Relaxed structures: Pnma ScAlO3(001) on Fm-3m Cs2TeCl6(110)

2 cells of ScAlO3(001) on 1 of Cs2TeCl6(110), with [010] along [1-10]; the film is strained by +2.2% and −0.6% in the plane and −0.5% along its normal. The learned potential PET-MAD placed the film on the substrate, for up to three pairs of terminations. DFT then relaxed up to 6 Å on each side of the interface, with the rest of the substrate held and the rest of the film rigid, and the same atoms of each slab alone.

The interface (32 Al, 30 Cl, 10 Cs, 96 O, 32 Sc and 5 Te atoms), relaxed in r2SCAN+rVV10:
205
Lattice="7.3418 0 0 0 10.3828 0 0 0 51.2" pbc="T T F"
Cl 1.858 0 6.518
Cl 5.487 0.002 6.52
Te 0.002 -0.001 8.219
Cl 7.341 2.558 8.288
Cl 7.338 7.821 8.279
Cs 3.675 2.466 8.388
Cs 3.675 7.914 8.379
Cl 1.881 5.19 10.128
Cl 5.457 5.191 10.122
Cl 1.79 10.376 10.105
Cl 5.554 10.378 10.104
Cs 0 2.596 11.966
Cl 3.671 2.641 11.966
Te 3.671 5.191 11.966
Cl 3.671 7.742 11.966
Cs 0 7.787 11.966
Cl 1.803 0 13.834
Cl 5.539 0 13.834
Cl 1.868 5.191 13.77
Cl 5.474 5.191 13.77
Te 0 0 15.637
Cl 0 2.55 15.637
Cs 3.671 2.596 15.637
Cl 0 7.833 15.637
Cs 3.671 7.787 15.637
Cl 1.803 0 17.441
Cl 5.539 0 17.441
Cl 1.868 5.191 17.505
Cl 5.474 5.191 17.505
Cs 0.001 2.621 19.284
Cl 3.672 2.647 19.339
Te 3.671 5.2 19.317
Cs 0.001 7.751 19.26
Cl 3.672 7.751 19.297
Cl 1.855 5.223 21.113
Cl 5.49 5.223 21.111
Cl 1.734 10.345 21.101
Cl 5.615 10.347 21.103
Cl 0.005 2.475 22.84
Cl 0.004 7.787 22.838
Te 0.005 10.334 22.876
Cs 3.676 7.776 23.069
Cs 3.676 2.927 23.16
Cl 2.118 0.106 24.466
Cl 5.235 0.106 24.468
O 2.138 2.722 25.912
O 5.216 2.722 25.912
O 2.073 7.706 25.884
O 5.282 7.706 25.883
O 0.007 4.181 26.236
O 0.007 9.212 26.277
Sc 3.677 1.588 26.577
Sc 0.006 7.213 26.642
Sc 0.006 2.148 26.712
Sc 3.678 6.832 26.702
Al 1.802 9.365 26.732
Al 5.553 9.365 26.731
Al 1.812 4.244 26.825
Al 5.543 4.244 26.825
O 3.677 4.735 26.972
O 3.677 9.734 27.077
O 1.391 0.683 27.595
O 5.964 0.683 27.595
O 1.383 5.865 27.683
O 5.971 5.865 27.683
O 1.404 3.305 28.33
O 5.953 3.304 28.329
O 1.463 8.512 28.334
O 5.893 8.511 28.333
O 3.677 1.993 28.55
O 3.677 7.155 28.659
Sc 0.007 9.848 29.009
Sc 0.007 4.69 29.058
Al 1.826 1.695 29.154
Al 5.529 1.695 29.154
Al 1.822 6.914 29.201
Al 5.533 6.914 29.2
Sc 3.677 9.168 29.264
Sc 3.677 3.944 29.355
O 0.006 1.458 29.76
O 0.006 6.676 29.782
O 2.323 0.158 30.11
O 5.032 0.157 30.11
O 2.311 5.333 30.124
O 5.044 5.332 30.124
O 2.321 2.74 30.681
O 5.032 2.741 30.679
O 2.302 7.925 30.715
O 5.052 7.926 30.712
O 0.01 4.087 31.037
O 0.01 9.278 31.037
Sc 3.677 1.371 31.509
Sc 3.677 6.562 31.509
Al 1.842 4.316 31.628
Al 5.512 4.316 31.628
Al 1.842 9.507 31.628
Al 5.512 9.508 31.628
Sc 0.007 2.071 31.746
Sc 0.007 7.262 31.746
O 3.673 4.548 32.219
O 3.673 9.74 32.219
O 1.375 0.71 32.57
O 5.966 0.697 32.574
O 1.375 5.901 32.57
O 5.966 5.888 32.574
O 1.376 3.306 33.138
O 5.968 3.291 33.132
O 1.376 8.497 33.138
O 5.968 8.483 33.132
O 3.672 1.951 33.489
O 3.672 7.143 33.489
Sc 0.006 4.668 33.962
Sc 0.006 9.859 33.962
Al 1.841 1.72 34.08
Al 5.511 1.722 34.079
Al 1.841 6.912 34.08
Al 5.511 6.913 34.079
Sc 3.677 3.966 34.196
Sc 3.677 9.158 34.196
O 0.011 1.492 34.67
O 0.011 6.683 34.67
O 2.307 0.136 35.022
O 5.059 0.15 35.026
O 2.307 5.327 35.022
O 5.059 5.341 35.026
O 2.306 2.732 35.589
O 5.055 2.747 35.582
O 2.306 7.923 35.589
O 5.055 7.938 35.582
O 0.01 4.087 35.94
O 0.01 9.278 35.94
Sc 3.677 1.371 36.412
Sc 3.677 6.562 36.412
Al 1.842 4.316 36.531
Al 5.512 4.316 36.531
Al 1.842 9.507 36.531
Al 5.512 9.508 36.531
Sc 0.007 2.071 36.649
Sc 0.007 7.262 36.649
O 3.673 4.548 37.121
O 3.673 9.74 37.121
O 1.375 0.71 37.473
O 5.966 0.697 37.477
O 1.375 5.901 37.473
O 5.966 5.888 37.477
O 1.376 3.306 38.041
O 5.968 3.291 38.034
O 1.376 8.497 38.041
O 5.968 8.483 38.034
O 3.672 1.951 38.391
O 3.672 7.143 38.391
Sc 0.006 4.668 38.864
Sc 0.006 9.859 38.864
Al 1.841 1.72 38.983
Al 5.511 1.722 38.982
Al 1.841 6.912 38.983
Al 5.511 6.913 38.982
Sc 3.677 3.966 39.099
Sc 3.677 9.158 39.099
O 0.011 1.492 39.572
O 0.011 6.683 39.572
O 2.324 0.145 39.917
O 5.03 0.147 39.92
O 2.324 5.336 39.917
O 5.03 5.338 39.92
O 2.326 2.752 40.482
O 5.028 2.753 40.48
O 2.326 7.944 40.482
O 5.028 7.944 40.48
O 0.006 4.074 40.836
O 0.006 9.265 40.836
Sc 3.677 1.353 41.272
Sc 3.677 6.545 41.272
Al 1.832 4.301 41.443
Al 5.523 4.301 41.444
Al 1.832 9.493 41.443
Al 5.523 9.493 41.444
Sc 0.008 2.083 41.584
Sc 0.008 7.274 41.584
O 3.677 4.582 42.042
O 3.677 9.773 42.042
O 1.45 0.73 42.268
O 5.908 0.729 42.269
O 1.45 5.922 42.268
O 5.908 5.921 42.269
O 1.385 3.261 42.961
O 5.971 3.259 42.959
O 1.385 8.453 42.961
O 5.971 8.45 42.959
O 3.677 2.081 43.749
O 3.677 7.272 43.749
Al 1.797 1.607 43.831
Al 5.558 1.606 43.83
Al 1.797 6.798 43.831
Al 5.558 6.798 43.83
Sc 0.007 4.676 43.939
Sc 0.007 9.867 43.939
Sc 3.676 4.243 44.034
Sc 3.676 9.434 44.034
O 0.005 1.542 44.366
O 0.005 6.734 44.366
O 2.04 5.184 44.696
O 5.315 5.182 44.696
O 2.04 10.376 44.696
O 5.315 10.374 44.696

The strained slab of Pnma ScAlO3(001) alone (32 Al, 96 O and 32 Sc atoms), relaxed in r2SCAN+rVV10:
160
Lattice="7.3418 0 0 0 10.3828 0 0 0 32" pbc="T T F"
O 2.048 2.611 6.62
O 5.308 2.611 6.62
O 2.048 7.801 6.62
O 5.308 7.802 6.62
O 0.007 4.142 6.948
O 0.008 9.332 6.949
Sc 3.678 1.645 7.266
Sc 3.678 6.837 7.267
Sc 0.007 2.1 7.357
Sc 0.007 7.29 7.355
Al 1.802 4.21 7.487
Al 5.554 4.21 7.487
Al 1.802 9.401 7.487
Al 5.555 9.402 7.487
O 3.678 4.686 7.591
O 3.678 9.877 7.59
O 1.387 0.677 8.34
O 5.97 0.677 8.34
O 1.386 5.868 8.34
O 5.97 5.868 8.34
O 1.445 3.336 9.045
O 5.913 3.336 9.044
O 1.446 8.528 9.045
O 5.912 8.528 9.044
O 3.678 1.998 9.26
O 3.678 7.189 9.26
Sc 0.008 4.693 9.728
Sc 0.008 9.884 9.727
Al 1.832 1.716 9.858
Al 5.524 1.716 9.858
Al 1.832 6.908 9.858
Al 5.524 6.908 9.858
Sc 3.678 3.954 10.032
Sc 3.678 9.146 10.032
O 0.007 1.486 10.467
O 0.007 6.678 10.467
O 2.325 0.166 10.816
O 5.032 0.165 10.816
O 2.324 5.357 10.816
O 5.033 5.356 10.816
O 2.324 2.749 11.387
O 5.031 2.751 11.385
O 2.324 7.941 11.388
O 5.032 7.942 11.385
O 0.011 4.096 11.732
O 0.011 9.287 11.732
Sc 3.678 1.38 12.204
Sc 3.678 6.571 12.204
Al 1.842 4.325 12.323
Al 5.513 4.326 12.323
Al 1.842 9.516 12.323
Al 5.513 9.517 12.323
Sc 0.008 2.08 12.442
Sc 0.008 7.271 12.442
O 3.674 4.558 12.914
O 3.674 9.749 12.914
O 1.376 0.719 13.265
O 5.967 0.706 13.27
O 1.376 5.91 13.265
O 5.967 5.897 13.27
O 1.377 3.315 13.834
O 5.968 3.301 13.827
O 1.377 8.507 13.834
O 5.968 8.492 13.827
O 3.673 1.961 14.184
O 3.673 7.152 14.184
Sc 0.007 4.677 14.657
Sc 0.007 9.868 14.657
Al 1.842 1.73 14.775
Al 5.512 1.731 14.774
Al 1.842 6.921 14.775
Al 5.512 6.922 14.774
Sc 3.678 3.976 14.892
Sc 3.678 9.167 14.892
O 0.012 1.501 15.365
O 0.012 6.692 15.365
O 2.308 0.145 15.717
O 5.06 0.159 15.722
O 2.308 5.336 15.717
O 5.06 5.351 15.722
O 2.307 2.741 16.284
O 5.056 2.756 16.277
O 2.307 7.932 16.284
O 5.056 7.948 16.277
O 0.011 4.096 16.635
O 0.011 9.287 16.635
Sc 3.678 1.38 17.107
Sc 3.678 6.571 17.107
Al 1.842 4.325 17.226
Al 5.513 4.326 17.226
Al 1.842 9.516 17.226
Al 5.513 9.517 17.226
Sc 0.008 2.08 17.344
Sc 0.008 7.271 17.344
O 3.674 4.558 17.817
O 3.674 9.749 17.817
O 1.376 0.719 18.168
O 5.967 0.706 18.172
O 1.376 5.91 18.168
O 5.967 5.897 18.172
O 1.377 3.315 18.736
O 5.968 3.301 18.73
O 1.377 8.507 18.736
O 5.968 8.492 18.73
O 3.673 1.961 19.087
O 3.673 7.152 19.087
Sc 0.007 4.677 19.559
Sc 0.007 9.868 19.559
Al 1.842 1.73 19.678
Al 5.512 1.731 19.677
Al 1.842 6.921 19.678
Al 5.512 6.922 19.677
Sc 3.678 3.976 19.794
Sc 3.678 9.167 19.794
O 0.012 1.501 20.268
O 0.012 6.692 20.268
O 2.325 0.154 20.613
O 5.031 0.156 20.615
O 2.325 5.345 20.613
O 5.031 5.348 20.615
O 2.327 2.762 21.177
O 5.029 2.762 21.175
O 2.327 7.953 21.177
O 5.029 7.954 21.175
O 0.007 4.083 21.531
O 0.007 9.275 21.531
Sc 3.678 1.363 21.967
Sc 3.678 6.554 21.967
Al 1.833 4.311 22.138
Al 5.524 4.311 22.139
Al 1.833 9.502 22.138
Al 5.524 9.502 22.139
Sc 0.009 2.092 22.279
Sc 0.009 7.284 22.279
O 3.678 4.591 22.738
O 3.678 9.783 22.738
O 1.451 0.74 22.964
O 5.908 0.739 22.965
O 1.451 5.931 22.964
O 5.908 5.93 22.965
O 1.386 3.27 23.656
O 5.971 3.268 23.654
O 1.386 8.462 23.656
O 5.971 8.46 23.654
O 3.677 2.09 24.444
O 3.677 7.281 24.444
Al 1.798 1.616 24.526
Al 5.559 1.615 24.525
Al 1.798 6.808 24.526
Al 5.559 6.807 24.525
Sc 0.007 4.685 24.635
Sc 0.007 9.876 24.635
Sc 3.677 4.252 24.73
Sc 3.677 9.443 24.73
O 0.006 1.551 25.061
O 0.006 6.743 25.061
O 2.041 0.002 25.391
O 5.316 0 25.391
O 2.041 5.194 25.391
O 5.316 5.191 25.391
